Relaxed structures from a DFT study of interstitial H in ZrSiO4 (I41/amd)

They can include metastable forms and reference structures, such as a clean host or a free molecule. Learned potentials proposed many of the starting structures, and made any amorphous part.

A periodic cell (HO120Si30Zr30, charge +1), relaxed in HSE06:
181
Lattice="-9.9233 3.3078 -8.9489 3.3078 9.9233 8.9489 9.9233 -3.3078 -8.9489" pbc="T T T"
O -0.032 1.214 -16.018
Si 0.015 0.127 -14.849
O 1.212 3.295 -14.497
O 1.223 0.12 -13.799
Zr 3.32 0.014 -13.405
Si -0.001 3.313 -13.418
O -3.304 2.089 -13.005
O 3.321 2.096 -13.003
O -0.023 2.097 -12.343
O 0.008 4.528 -12.347
Zr -0.002 0.005 -11.898
Si -3.305 3.305 -11.932
Si 3.309 3.311 -11.931
O 2.099 -0.012 -11.505
O 4.528 -0.012 -11.515
O 2.09 6.638 -11.499
O -4.521 3.306 -10.858
O -2.093 3.31 -10.856
O 2.092 3.293 -10.86
O 4.521 3.306 -10.854
Zr -6.602 3.308 -10.453
Si 3.316 -0.019 -10.437
Zr -0.002 3.313 -10.439
Si 3.301 6.635 -10.421
O 6.637 -1.225 -10.017
O 0.002 1.213 -10.019
O 6.614 1.209 -10.024
O 0.003 5.403 -10.019
O -3.309 1.218 -9.368
O 3.316 1.198 -9.368
O -3.312 5.4 -9.366
O 3.292 5.391 -9.367
O 3.3 7.834 -9.314
Zr 3.308 3.267 -8.966
Si 6.621 -0.004 -8.948
Zr -3.301 3.31 -8.949
Si -0.006 6.619 -8.949
O -7.843 3.347 -8.544
O -5.402 3.293 -8.527
O -1.211 3.312 -8.533
O 1.221 3.304 -8.533
O 5.397 3.301 -8.53
O 1.219 -0.006 -7.875
O 5.406 -0.01 -7.875
O 7.838 0.004 -7.876
O -1.215 6.615 -7.871
O 1.216 6.624 -7.876
O 5.375 6.611 -7.875
Zr 3.313 -0.023 -7.454
Si -6.62 3.334 -7.47
Si 0.004 3.308 -7.46
Si 6.615 3.298 -7.459
Zr 3.279 6.478 -7.463
Zr -3.312 6.613 -7.458
O -3.305 2.093 -7.044
O 3.312 2.063 -7.042
O -3.31 4.523 -7.04
O 3.302 4.475 -7.045
O 3.617 8.706 -6.906
H 4.594 8.576 -6.828
O 6.624 -2.098 -6.386
O -0.001 2.094 -6.388
O 6.618 2.087 -6.383
O -6.595 4.527 -6.382
O 0.01 4.525 -6.387
O 6.613 4.516 -6.386
O -0.002 8.703 -6.381
Zr 0.001 0 -5.974
Zr 6.616 -0.004 -5.966
Si -3.309 3.307 -5.97
Si 3.31 3.262 -5.959
Zr -6.613 6.626 -5.966
Zr -0.016 6.616 -5.96
Zr 6.627 6.584 -5.961
O 2.104 6.624 -5.57
O 4.523 6.57 -5.556
O 2.093 -0.009 -5.547
O 4.525 -0.013 -5.547
O 8.712 0.002 -5.55
O -4.526 6.62 -5.548
O -2.097 6.613 -5.544
O -4.536 3.286 -4.909
O -2.098 3.313 -4.893
O 2.094 3.292 -4.895
O 4.526 3.295 -4.894
O 8.709 3.312 -4.891
O -2.099 9.918 -4.888
O 2.082 9.907 -4.912
Si 3.308 -0.007 -4.475
Zr -0.001 3.313 -4.483
Zr 6.62 3.298 -4.471
Si -3.313 6.615 -4.471
Si 3.31 6.614 -4.477
Zr -0.023 9.923 -4.473
O -0.004 1.224 -4.067
O 6.617 1.211 -4.057
O 0.007 5.407 -4.061
O 6.624 5.399 -4.058
O -6.621 7.836 -4.051
O 0 7.833 -4.059
O 6.608 7.83 -4.072
O -3.305 1.217 -3.4
O 3.311 1.21 -3.402
O -3.317 5.396 -3.402
O 3.296 5.403 -3.402
O 9.922 5.406 -3.4
O -3.312 7.828 -3.394
O 3.325 7.843 -3.42
Si -0.003 0.007 -3.005
Zr -3.3 3.307 -2.982
Zr 3.31 3.307 -2.982
Zr 9.924 3.311 -2.981
Si 0.002 6.62 -2.983
Si 6.615 6.619 -2.988
Zr -3.317 9.92 -2.974
O -1.213 3.325 -2.572
O 1.218 3.32 -2.572
O 5.402 3.31 -2.567
O 7.832 3.303 -2.564
O -1.222 9.928 -2.563
O 1.211 9.923 -2.569
O -5.407 9.941 -2.545
O 1.209 0.008 -1.924
O -1.214 6.617 -1.911
O 1.218 6.628 -1.911
O 5.402 6.615 -1.913
O 7.832 6.621 -1.915
Si 0.003 3.334 -1.503
Si 6.616 3.306 -1.492
Zr -3.305 6.613 -1.49
Zr 3.31 6.612 -1.491
Zr 9.914 6.612 -1.498
Si -0.004 9.928 -1.493
O 3.311 2.092 -1.076
O 3.306 4.522 -1.076
O 9.919 4.527 -1.072
O -3.313 8.71 -1.067
O 3.308 8.709 -1.074
O -3.322 11.145 -1.064
O -0.001 2.111 -0.437
O 0.004 4.537 -0.418
O 6.621 4.522 -0.419
O -0.007 8.715 -0.417
O 6.626 8.693 -0.414
Zr 0.006 0.052 -0.077
Si 3.306 3.308 -0.002
Zr 0.002 6.631 -0.002
Zr 6.619 6.606 0.003
Si -3.322 9.927 0.005
Si 3.31 9.921 0.005
O -2.093 6.613 0.417
O 2.095 6.619 0.416
O 4.525 6.612 0.416
O 8.734 6.617 0.409
O 11.189 6.566 0.454
O 2.089 3.302 1.071
O 4.52 3.311 1.073
O -2.111 9.936 1.086
O 2.093 9.922 1.073
Zr -0.001 3.343 1.49
Si 3.31 6.616 1.491
Si 9.939 6.608 1.493
Zr 0.001 9.929 1.488
O 0.005 5.411 1.913
O 6.618 5.394 1.91
O -0.003 7.839 1.91
O 6.616 7.818 1.912
O -3.473 12.02 2.533
O 3.304 5.401 2.566
O 3.31 7.83 2.565
Si 0.002 6.627 2.987
Si 6.609 6.605 2.988
O -1.217 9.936 3.401
O 1.214 9.926 3.397
O 1.216 6.623 4.061
O 5.396 6.608 4.064
Zr 3.305 6.619 4.48
Si 0.002 9.928 4.473
O 3.303 8.712 4.885
O 6.615 8.705 5.553
O 2.098 9.935 7.033

A periodic cell (HO120Si30Zr30, charge -1), relaxed in HSE06:
181
Lattice="-9.9233 3.3078 -8.9489 3.3078 9.9233 8.9489 9.9233 -3.3078 -8.9489" pbc="T T T"
O -0.007 1.216 -15.96
O 1.202 3.308 -14.44
O 1.22 -0.005 -13.826
Zr 3.333 0.002 -13.416
Si -0.018 3.306 -13.395
O -3.31 2.088 -13.004
O 3.313 2.087 -12.99
O -0.022 2.088 -12.326
O -0.024 4.524 -12.327
Si -3.308 3.302 -11.931
Si 3.307 3.309 -11.93
O 2.11 -0.008 -11.511
O 4.555 -0.006 -11.508
O 2.089 6.622 -11.509
O -4.521 3.289 -10.86
O -2.097 3.307 -10.853
O 2.089 3.309 -10.858
O 4.521 3.31 -10.854
Si 3.334 -0.004 -10.447
Zr -6.61 3.33 -10.445
Zr -0.005 3.307 -10.43
Si 3.306 6.624 -10.44
O 6.636 -1.217 -10.011
O 0.005 1.21 -10.016
O 6.636 1.218 -10.013
O -0.007 5.401 -10.013
O -3.307 1.211 -9.363
O 3.313 1.213 -9.375
O -3.33 5.397 -9.375
O 3.301 5.405 -9.372
O 3.31 7.836 -9.364
Zr 3.311 3.308 -8.959
Zr 9.916 -3.284 -8.939
Si 6.625 0.001 -8.942
Zr -3.313 3.304 -8.946
Si -0.028 6.618 -8.942
O -7.827 3.342 -8.527
O -5.394 3.282 -8.523
O -1.215 3.304 -8.534
O 1.217 3.305 -8.53
O 5.403 3.307 -8.535
O 1.217 -0.007 -7.88
O 5.394 0 -7.885
O -1.249 6.62 -7.88
O 1.196 6.622 -7.877
O 5.398 6.614 -7.879
O 7.806 0 -7.834
Zr 3.308 -0.004 -7.469
Si -6.611 3.308 -7.453
Si 0 3.305 -7.458
Si 6.614 3.312 -7.458
Zr -3.398 6.613 -7.483
Zr 3.298 6.623 -7.466
O 3.33 2.09 -7.062
O 3.328 4.526 -7.063
O -3.292 2.09 -7.033
O -3.314 4.52 -7.041
O 3.314 8.711 -7.034
O 6.611 -2.097 -6.381
O -0.005 2.084 -6.397
O 6.616 2.096 -6.384
O -6.596 4.504 -6.36
O -0.007 4.527 -6.398
O 6.616 4.526 -6.385
O -0.009 8.707 -6.379
Zr -0.002 0 -5.965
Zr 6.606 -0.002 -5.965
Si -3.304 3.308 -5.959
Si 3.324 3.308 -5.993
Zr -6.623 6.614 -5.97
Zr -0.027 6.612 -5.973
Zr 6.612 6.619 -5.968
Si 3.314 9.918 -5.951
O 2.092 -0.005 -5.56
O 4.52 -0.01 -5.557
O -4.529 6.608 -5.558
O -2.106 6.623 -5.555
O 2.086 6.619 -5.562
O 4.519 6.623 -5.557
O 8.694 -0.002 -5.526
O -4.511 3.299 -4.885
O -2.088 3.314 -4.881
O 2.104 3.307 -4.948
O 4.536 3.308 -4.914
O 8.709 3.316 -4.882
O -2.094 9.916 -4.894
O 2.094 9.914 -4.882
Si 3.304 -0.007 -4.485
Zr 0.006 3.308 -4.47
Zr 6.623 3.308 -4.475
Si -3.313 6.614 -4.481
Si 3.3 6.62 -4.489
Zr 0.002 9.918 -4.471
O -0.017 1.196 -4.075
O 6.613 1.21 -4.056
O -0.021 5.418 -4.079
O 6.619 5.403 -4.059
O 0.005 7.838 -4.051
O 6.623 7.83 -4.061
O -6.612 7.838 -4.043
O -3.29 1.216 -3.395
O 3.315 1.214 -3.427
O -3.303 5.402 -3.399
O 3.313 5.398 -3.429
O 9.916 5.402 -3.4
O -3.325 7.831 -3.407
O 3.3 7.826 -3.405
Zr -3.219 3.309 -2.957
Zr 3.33 3.307 -3.016
Zr 9.922 3.31 -2.971
Si -0.006 6.614 -2.987
Si 6.622 6.618 -2.986
Zr -3.31 9.926 -2.982
Zr 3.316 9.915 -2.974
O 1.22 3.308 -2.739
O 5.423 3.307 -2.606
O 7.836 3.306 -2.555
O -5.401 9.928 -2.563
O -1.216 9.923 -2.562
O 1.216 9.923 -2.561
O -1.126 3.308 -2.525
O 1.211 0.033 -1.909
O -1.223 6.639 -1.917
O 1.21 6.579 -1.913
O 5.407 6.632 -1.915
O 7.836 6.614 -1.911
Si 6.604 3.306 -1.498
Zr -3.304 6.618 -1.494
Zr 3.314 6.59 -1.501
Zr 9.928 6.615 -1.488
Si 0 9.918 -1.488
Si 0.193 3.308 -1.434
O 3.422 2.063 -1.105
O 3.423 4.55 -1.106
O 9.91 4.523 -1.073
O -3.31 8.711 -1.077
O 3.303 8.702 -1.075
O -3.313 11.142 -1.074
H 1.654 3.308 -0.746
O -0.116 2.064 -0.385
O 6.594 4.523 -0.429
O -0.116 4.551 -0.386
O 0.004 8.703 -0.417
O 6.627 8.707 -0.418
Si 3.113 3.307 -0.057
Zr -0.008 6.592 0.005
Zr 6.609 6.615 -0.003
Si -3.31 9.927 -0.003
Si 3.308 9.914 0
O -2.096 6.633 0.42
O 2.095 6.581 0.419
O 4.527 6.641 0.422
O 8.702 6.615 0.42
O 11.13 6.598 0.424
O 4.432 3.307 1.034
O -2.094 9.922 1.072
O 2.092 9.918 1.072
O 2.086 3.306 1.248
Zr -0.024 3.307 1.526
Si 3.31 6.615 1.493
Si 9.915 6.611 1.495
Zr 0.001 9.919 1.492
O -0.009 5.4 1.936
O 6.597 5.398 1.904
O 0.003 7.831 1.916
O 6.621 7.827 1.909
O 3.323 5.418 2.585
O 3.295 7.837 2.561
O -3.314 12.007 2.56
Si 0.002 6.621 2.994
Si 6.614 6.611 2.98
O -1.215 9.93 3.403
O 1.212 9.915 3.401
O 1.214 6.619 4.069
O 5.402 6.623 4.057
Zr 3.308 6.614 4.474
Si 0 9.927 4.478
O 3.319 8.701 4.897
O 6.611 8.707 5.542
Si 3.304 9.922 5.965
O 2.087 9.897 7.036

A periodic cell (HO120Si30Zr30, charge +1), relaxed in DD-r2SCAN (25.7% exact exchange):
181
Lattice="-9.8774 3.2925 -8.9279 3.2925 9.8774 8.9279 9.8774 -3.2925 -8.9279" pbc="T T T"
O -0.033 1.209 -15.976
Si 0.012 0.125 -14.816
O 1.206 3.279 -14.457
O 1.217 0.117 -13.774
Zr 3.304 0.014 -13.374
Si -0.003 3.298 -13.387
O -3.29 2.079 -12.969
O 3.304 2.086 -12.967
O -0.024 2.086 -12.32
O 0.007 4.508 -12.323
Zr -0.003 0.006 -11.87
Si -3.291 3.29 -11.904
Si 3.292 3.297 -11.903
O 2.087 -0.011 -11.473
O 4.507 -0.012 -11.483
O 2.077 6.608 -11.466
O -4.502 3.291 -10.838
O -2.083 3.296 -10.835
O 2.08 3.278 -10.839
O 4.5 3.292 -10.833
Si 3.299 -0.018 -10.412
Zr -6.573 3.294 -10.428
Zr -0.004 3.298 -10.414
Si 3.284 6.605 -10.396
O 6.606 -1.22 -9.988
O 0 1.209 -9.99
O 6.581 1.205 -9.995
O 0.001 5.377 -9.99
O -3.295 1.215 -9.351
O 3.299 1.194 -9.351
O -3.299 5.374 -9.349
O 3.275 5.367 -9.349
O 3.284 7.8 -9.298
Si 6.589 -0.003 -8.927
Zr -3.287 3.295 -8.928
Zr 3.292 3.253 -8.944
Si -0.009 6.589 -8.928
O -7.809 3.329 -8.515
O -5.376 3.279 -8.502
O -1.208 3.298 -8.507
O 1.215 3.29 -8.507
O 5.369 3.287 -8.504
O 1.213 -0.005 -7.862
O 5.378 -0.009 -7.861
O 7.801 0.005 -7.863
O -1.213 6.584 -7.857
O 1.209 6.595 -7.862
O 5.348 6.585 -7.861
Si -6.588 3.319 -7.452
Zr 3.296 -0.022 -7.436
Si 0.003 3.294 -7.442
Si 6.583 3.284 -7.441
Zr 3.261 6.451 -7.446
Zr -3.299 6.583 -7.44
O -3.29 2.083 -7.022
O 3.295 2.053 -7.02
O -3.297 4.504 -7.018
O 3.286 4.457 -7.023
O 3.593 8.664 -6.89
H 4.563 8.532 -6.818
O 6.592 -2.086 -6.376
O -0.002 2.084 -6.378
O 6.586 2.077 -6.373
O -6.565 4.508 -6.371
O 0.009 4.506 -6.377
O 6.58 4.498 -6.376
O -0.006 8.662 -6.37
Zr -0.001 0 -5.959
Zr 6.583 -0.003 -5.952
Si -3.294 3.292 -5.955
Zr -6.584 6.595 -5.951
Si 3.293 3.248 -5.945
Zr -0.018 6.586 -5.945
Zr 6.596 6.556 -5.946
O 2.091 6.596 -5.552
O 2.08 -0.008 -5.528
O 4.504 -0.012 -5.528
O 8.669 0.002 -5.532
O 4.502 6.544 -5.538
O -4.508 6.591 -5.529
O -2.088 6.583 -5.525
O -4.516 3.271 -4.901
O -2.088 3.298 -4.886
O 2.081 3.277 -4.888
O 4.504 3.281 -4.887
O 8.666 3.298 -4.885
O -2.09 9.873 -4.881
O 2.069 9.86 -4.907
Si 3.292 -0.007 -4.464
Zr -0.002 3.299 -4.471
Zr 6.587 3.284 -4.46
Si -3.3 6.585 -4.46
Si 3.293 6.585 -4.467
Zr -0.024 9.878 -4.462
O -0.005 1.22 -4.051
O 6.576 7.796 -4.056
O 6.585 1.207 -4.042
O 0.007 5.381 -4.045
O 6.592 5.374 -4.044
O -6.593 7.802 -4.036
O -0.002 7.799 -4.043
O -3.29 1.213 -3.396
O 3.294 1.207 -3.399
O -3.304 5.371 -3.399
O 3.279 5.378 -3.4
O 9.875 5.381 -3.397
O -3.298 7.794 -3.391
O 3.308 7.809 -3.417
Si -0.004 0.008 -2.996
Zr -3.286 3.292 -2.975
Zr 3.293 3.293 -2.975
Zr 9.876 3.297 -2.974
Si 0.001 6.59 -2.975
Si 6.582 6.589 -2.98
Zr -3.304 9.875 -2.967
O -1.21 3.311 -2.561
O 1.212 3.305 -2.56
O 5.374 3.295 -2.555
O 7.795 3.288 -2.553
O -1.219 9.882 -2.552
O 1.205 9.877 -2.557
O -5.383 9.896 -2.534
O 1.204 0.008 -1.923
O -1.211 6.586 -1.911
O 1.212 6.598 -1.911
O 5.374 6.584 -1.913
O 7.795 6.591 -1.915
Si 0.002 3.32 -1.499
Si 6.584 3.291 -1.488
Zr -3.292 6.583 -1.486
Zr 3.293 6.582 -1.487
Zr 9.866 6.582 -1.494
Si -0.006 9.883 -1.489
O 3.293 2.081 -1.068
O 3.288 4.503 -1.068
O 9.871 4.507 -1.064
O -3.3 8.67 -1.058
O 3.291 8.668 -1.066
O -3.308 11.096 -1.056
O -0.003 2.102 -0.44
O 0.003 4.518 -0.421
O 6.589 4.502 -0.423
O -0.009 8.675 -0.421
O 6.593 8.653 -0.418
Zr 0.004 0.051 -0.075
Si 3.289 3.293 -0.001
Zr 0.001 6.601 -0.001
Zr 6.587 6.576 0.003
Si -3.308 9.882 0.005
Si 3.293 9.876 0.005
O -2.084 6.583 0.422
O 2.082 6.589 0.421
O 4.504 6.582 0.421
O 8.69 6.588 0.413
O 11.136 6.534 0.459
O 2.076 3.287 1.064
O 4.498 3.297 1.066
O -2.101 9.891 1.079
O 2.08 9.877 1.066
Zr -0.003 3.328 1.486
Si 3.293 6.586 1.488
Si 9.89 6.578 1.49
Zr -0.001 9.884 1.485
O 0.004 5.385 1.914
O 6.586 5.369 1.911
O -0.005 7.805 1.912
O 6.584 7.783 1.913
O -3.451 11.965 2.525
O 3.286 5.376 2.555
O 3.294 7.796 2.555
Si 0 6.597 2.98
Si 6.577 6.576 2.981
O -1.213 9.891 3.399
O 1.208 9.881 3.395
O 1.209 6.593 4.047
O 5.368 6.578 4.05
Zr 3.288 6.59 4.469
Si 0.002 9.883 4.463
O 3.286 8.671 4.879
O 6.582 8.665 5.536
O 2.085 9.889 7.012

A periodic cell (HO120Si30Zr30, charge -1), relaxed in DD-r2SCAN (25.7% exact exchange):
181
Lattice="-9.8774 3.2925 -8.9279 3.2925 9.8774 8.9279 9.8774 -3.2925 -8.9279" pbc="T T T"
O -0.007 1.212 -15.918
O 1.198 3.293 -14.401
O 1.216 -0.004 -13.799
Zr 3.318 0.003 -13.385
Si -0.017 3.291 -13.364
O -3.294 2.077 -12.968
O 3.299 2.077 -12.954
O -0.022 2.078 -12.302
O -0.023 4.505 -12.303
Si -3.292 3.288 -11.903
Si 3.292 3.294 -11.902
O 2.1 -0.008 -11.479
O 4.537 -0.005 -11.476
O 2.079 6.592 -11.476
O -4.501 3.273 -10.84
O -2.086 3.292 -10.833
O 2.078 3.294 -10.838
O 4.502 3.295 -10.834
Si 3.319 -0.003 -10.422
Zr -6.579 3.314 -10.42
Zr -0.004 3.292 -10.405
Si 3.291 6.593 -10.415
O 6.605 -1.212 -9.982
O 0.006 1.206 -9.988
O 6.606 1.214 -9.984
O -0.007 5.375 -9.985
O 3.298 1.209 -9.358
O -3.314 5.371 -9.359
O 3.286 5.379 -9.355
O -3.292 1.207 -9.346
O 3.296 7.801 -9.348
Zr 9.87 -3.269 -8.918
Si 6.595 0.001 -8.92
Zr -3.297 3.29 -8.925
Zr 3.296 3.293 -8.938
Si -0.028 6.588 -8.921
O -7.792 3.328 -8.502
O -5.368 3.267 -8.497
O -1.21 3.289 -8.509
O 1.213 3.29 -8.505
O 5.377 3.293 -8.51
O 1.213 -0.007 -7.866
O 5.368 0.001 -7.872
O -1.245 6.59 -7.867
O 1.192 6.592 -7.864
O 5.372 6.584 -7.866
O 7.771 0 -7.82
Zr 3.293 -0.003 -7.451
Zr -3.382 6.583 -7.465
Si -6.58 3.293 -7.435
Si 0 3.29 -7.441
Si 6.584 3.297 -7.44
Zr 3.282 6.592 -7.448
O -3.276 2.08 -7.011
O 3.315 2.08 -7.04
O -3.298 4.5 -7.019
O 3.313 4.506 -7.041
O 3.299 8.67 -7.013
O 6.581 -2.086 -6.371
O -0.005 2.074 -6.387
O 6.586 2.086 -6.374
O -6.564 4.485 -6.35
O -0.007 4.507 -6.389
O 6.585 4.507 -6.375
O -0.009 8.666 -6.369
Zr -0.002 0.001 -5.951
Zr 6.576 -0.001 -5.951
Si 3.309 3.293 -5.979
Zr -6.593 6.584 -5.956
Zr -0.027 6.582 -5.958
Zr 6.582 6.589 -5.954
Si -3.288 3.293 -5.945
Si 3.299 9.873 -5.937
O 2.081 -0.004 -5.541
O 4.5 -0.009 -5.539
O 8.653 -0.001 -5.508
O -4.509 6.578 -5.54
O -2.095 6.593 -5.536
O 2.075 6.589 -5.544
O 4.5 6.593 -5.539
O -4.491 3.284 -4.879
O -2.077 3.299 -4.875
O 2.093 3.292 -4.942
O 4.516 3.293 -4.907
O 8.668 3.301 -4.876
O -2.083 9.87 -4.888
O 2.084 9.869 -4.876
Si 3.289 -0.007 -4.474
Zr 0.007 3.293 -4.459
Zr 6.593 3.293 -4.464
Si -3.298 6.584 -4.47
Si 3.285 6.589 -4.478
Zr 0.002 9.873 -4.461
O -0.017 1.192 -4.061
O -0.022 5.392 -4.065
O 6.583 1.206 -4.041
O 6.588 5.378 -4.044
O -6.581 7.803 -4.028
O 0.006 7.803 -4.036
O 6.593 7.795 -4.046
O -3.275 1.212 -3.392
O 3.3 1.21 -3.423
O -3.288 5.377 -3.396
O 3.298 5.372 -3.425
O 9.87 5.377 -3.397
O -3.31 7.797 -3.404
O 3.285 7.792 -3.403
Zr 3.316 3.292 -3.008
Zr 9.876 3.295 -2.964
Si -0.006 6.583 -2.98
Si 6.592 6.588 -2.979
Zr -3.294 9.88 -2.975
Zr 3.302 9.87 -2.967
Zr -3.204 3.294 -2.95
O 1.215 3.294 -2.729
O 5.398 3.292 -2.595
O -5.375 9.882 -2.551
O -1.211 9.878 -2.551
O -1.122 3.293 -2.513
O 7.801 3.291 -2.543
O 1.212 9.878 -2.549
O 1.207 0.034 -1.91
O 1.206 6.549 -1.913
O -1.218 6.61 -1.918
O 5.381 6.602 -1.916
O 7.801 6.584 -1.912
Si 6.574 3.291 -1.495
Zr -3.289 6.587 -1.49
Zr 3.299 6.561 -1.497
Zr 9.882 6.585 -1.484
Si 0.001 9.873 -1.485
Si 0.193 3.293 -1.431
O 3.408 2.054 -1.097
O 3.408 4.53 -1.097
O 9.864 4.503 -1.065
O -3.294 8.67 -1.069
O 3.288 8.661 -1.067
O -3.298 11.092 -1.066
H 1.646 3.292 -0.744
O -0.117 2.055 -0.39
O -0.116 4.531 -0.39
O 6.564 4.504 -0.433
O 0.004 8.662 -0.421
O 6.597 8.666 -0.422
Si 3.098 3.292 -0.056
Zr -0.007 6.563 0.005
Zr 6.579 6.584 -0.003
Si -3.295 9.882 -0.002
Si 3.293 9.868 0
O -2.085 6.603 0.425
O 2.084 6.55 0.423
O 4.507 6.611 0.427
O 8.661 6.585 0.425
O 11.08 6.567 0.429
O 4.413 3.292 1.026
O -2.083 9.877 1.064
O 2.081 9.872 1.064
O 2.077 3.291 1.242
Zr -0.024 3.293 1.521
Si 3.295 6.585 1.489
Si 9.87 6.581 1.492
Zr 0.001 9.874 1.488
O -0.009 5.374 1.936
O 6.567 5.372 1.905
O 0.004 7.796 1.917
O 6.591 7.793 1.91
O 3.279 7.802 2.55
O -3.3 11.951 2.549
O 3.309 5.392 2.574
Si 0.002 6.591 2.987
Si 6.584 6.581 2.974
O -1.211 9.884 3.4
O 1.207 9.869 3.398
O 5.377 6.593 4.043
O 1.21 6.589 4.054
Zr 3.294 6.584 4.464
Si 0 9.881 4.467
O 3.305 8.66 4.891
O 6.58 8.666 5.524
Si 3.289 9.877 5.951
O 2.077 9.851 7.014

A periodic cell (HO120Si30Zr30, charge +1), relaxed in r2SCAN:
181
Lattice="-9.9343 3.3114 -8.9818 3.3114 9.9343 8.9818 9.9343 -3.3114 -8.9818" pbc="T T T"
O -0.035 1.218 -16.073
Si 0.013 0.126 -14.905
O 1.214 3.299 -14.545
O 1.224 0.121 -13.855
Zr 3.322 0.015 -13.455
Si -0.003 3.317 -13.467
O -3.309 2.09 -13.048
O 3.324 2.097 -13.046
O -0.026 2.097 -12.393
O 0.007 4.535 -12.397
Si -3.31 3.309 -11.976
Si 3.311 3.316 -11.975
Zr -0.003 0.006 -11.942
O 4.534 -0.012 -11.552
O 2.098 -0.011 -11.542
O 2.088 6.646 -11.536
O -4.529 3.309 -10.902
O -2.094 3.315 -10.9
O 2.091 3.297 -10.904
O 4.526 3.312 -10.898
Si 3.318 -0.018 -10.475
Zr -6.611 3.313 -10.491
Zr -0.004 3.317 -10.477
Si 3.303 6.643 -10.459
O 0 1.217 -10.051
O 6.619 1.213 -10.056
O 0.002 5.407 -10.051
O 6.644 -1.227 -10.048
O -3.313 1.222 -9.407
O 3.318 1.202 -9.407
O -3.318 5.404 -9.405
O 3.293 5.396 -9.405
O 3.304 7.845 -9.355
Si 6.627 -0.003 -8.981
Zr -3.305 3.314 -8.982
Zr 3.311 3.272 -8.999
Si -0.008 6.627 -8.982
O -5.406 3.297 -8.553
O -1.216 3.317 -8.559
O 1.223 3.308 -8.559
O 5.399 3.306 -8.556
O -7.853 3.352 -8.569
O 1.221 -0.005 -7.909
O 5.408 -0.009 -7.908
O 7.847 0.005 -7.91
O -1.221 6.622 -7.904
O 1.217 6.635 -7.909
O 5.378 6.62 -7.908
Zr 3.315 -0.022 -7.481
Si -6.627 3.339 -7.497
Si 0.003 3.312 -7.487
Si 6.621 3.302 -7.486
Zr 3.28 6.489 -7.49
Zr -3.318 6.621 -7.485
O -3.309 2.094 -7.065
O 3.314 2.064 -7.063
O -3.316 4.531 -7.061
O 3.304 4.483 -7.066
H 4.597 8.583 -6.858
O 3.617 8.715 -6.932
O 6.63 -2.097 -6.414
O -0.002 2.095 -6.415
O 6.623 2.088 -6.41
O -6.602 4.535 -6.409
O 0.009 4.533 -6.415
O 6.619 4.524 -6.414
O -0.008 8.711 -6.408
Zr -0.001 0 -5.995
Zr 6.621 -0.003 -5.988
Si -3.313 3.311 -5.991
Si 3.312 3.266 -5.98
Zr -6.622 6.634 -5.987
Zr -0.018 6.624 -5.981
Zr 6.633 6.593 -5.983
O 2.091 -0.008 -5.562
O 4.53 -0.013 -5.562
O 8.718 0.003 -5.565
O -4.534 6.629 -5.563
O -2.099 6.62 -5.559
O 2.102 6.635 -5.585
O 4.528 6.578 -5.572
O -4.544 3.289 -4.931
O -2.099 3.318 -4.915
O 2.092 3.296 -4.917
O 4.531 3.3 -4.916
O 8.715 3.316 -4.914
O -2.101 9.93 -4.91
O 2.08 9.915 -4.936
Si 3.31 -0.007 -4.491
Zr -0.002 3.317 -4.498
Zr 6.626 3.303 -4.487
Si -3.319 6.623 -4.487
Si 3.312 6.623 -4.493
Zr -0.025 9.935 -4.489
O -0.006 1.227 -4.076
O 6.623 1.215 -4.067
O 0.007 5.411 -4.071
O 6.63 5.404 -4.068
O -6.631 7.848 -4.061
O -0.002 7.844 -4.068
O 6.612 7.842 -4.082
O -3.309 1.221 -3.416
O 3.313 1.215 -3.419
O -3.324 5.401 -3.419
O 3.297 5.408 -3.419
O 9.931 5.411 -3.418
O -3.317 7.839 -3.411
O 3.328 7.855 -3.437
Si -0.004 0.008 -3.014
Zr -3.305 3.311 -2.993
Zr 3.312 3.312 -2.993
Zr 9.933 3.316 -2.992
Si 0.001 6.628 -2.993
Si 6.62 6.627 -2.998
Zr -3.323 9.932 -2.985
O -1.218 3.33 -2.577
O 1.22 3.324 -2.577
O 5.404 3.315 -2.572
O 7.841 3.307 -2.569
O -1.227 9.939 -2.568
O 1.213 9.934 -2.574
O -5.413 9.952 -2.55
O 1.212 0.008 -1.934
O -1.219 6.624 -1.922
O 1.22 6.636 -1.922
O 5.404 6.622 -1.924
O 7.841 6.63 -1.926
Si 0.001 3.338 -1.508
Si 6.622 3.31 -1.497
Zr -3.311 6.621 -1.495
Zr 3.312 6.62 -1.497
Zr 9.923 6.62 -1.503
Si -0.006 9.94 -1.499
O 3.314 2.093 -1.075
O 3.307 4.53 -1.074
O 9.927 4.534 -1.072
O -3.318 8.718 -1.065
O 3.31 8.717 -1.073
O -3.328 11.16 -1.063
O -0.004 2.112 -0.442
O 0.003 4.544 -0.423
O 6.627 4.529 -0.425
O -0.009 8.724 -0.423
O 6.631 8.702 -0.42
Zr 0.005 0.05 -0.074
Si 3.308 3.312 -0.001
Zr 0.001 6.639 -0.001
Zr 6.625 6.614 0.003
Si -3.327 9.938 0.005
Si 3.312 9.932 0.005
O -2.095 6.62 0.423
O 2.093 6.628 0.423
O 4.531 6.619 0.423
O 8.739 6.626 0.415
O 11.201 6.571 0.462
O 2.087 3.305 1.071
O 4.525 3.316 1.073
O -2.112 9.948 1.085
O 2.091 9.933 1.073
Zr -0.003 3.347 1.495
Si 3.312 6.624 1.497
Si 9.947 6.616 1.499
Zr -0.001 9.941 1.494
O 0.004 5.415 1.925
O 6.625 5.399 1.922
O 6.621 7.829 1.924
O -0.006 7.851 1.923
O -3.476 12.033 2.539
O 3.305 5.406 2.571
O 3.313 7.841 2.571
Si 0 6.635 2.998
Si 6.615 6.613 2.999
O -1.221 9.949 3.419
O 1.216 9.937 3.414
O 1.217 6.631 4.072
O 5.398 6.616 4.075
Zr 3.306 6.627 4.496
Si 0.001 9.94 4.49
O 3.305 8.72 4.908
O 6.62 8.714 5.569
O 2.096 9.945 7.056
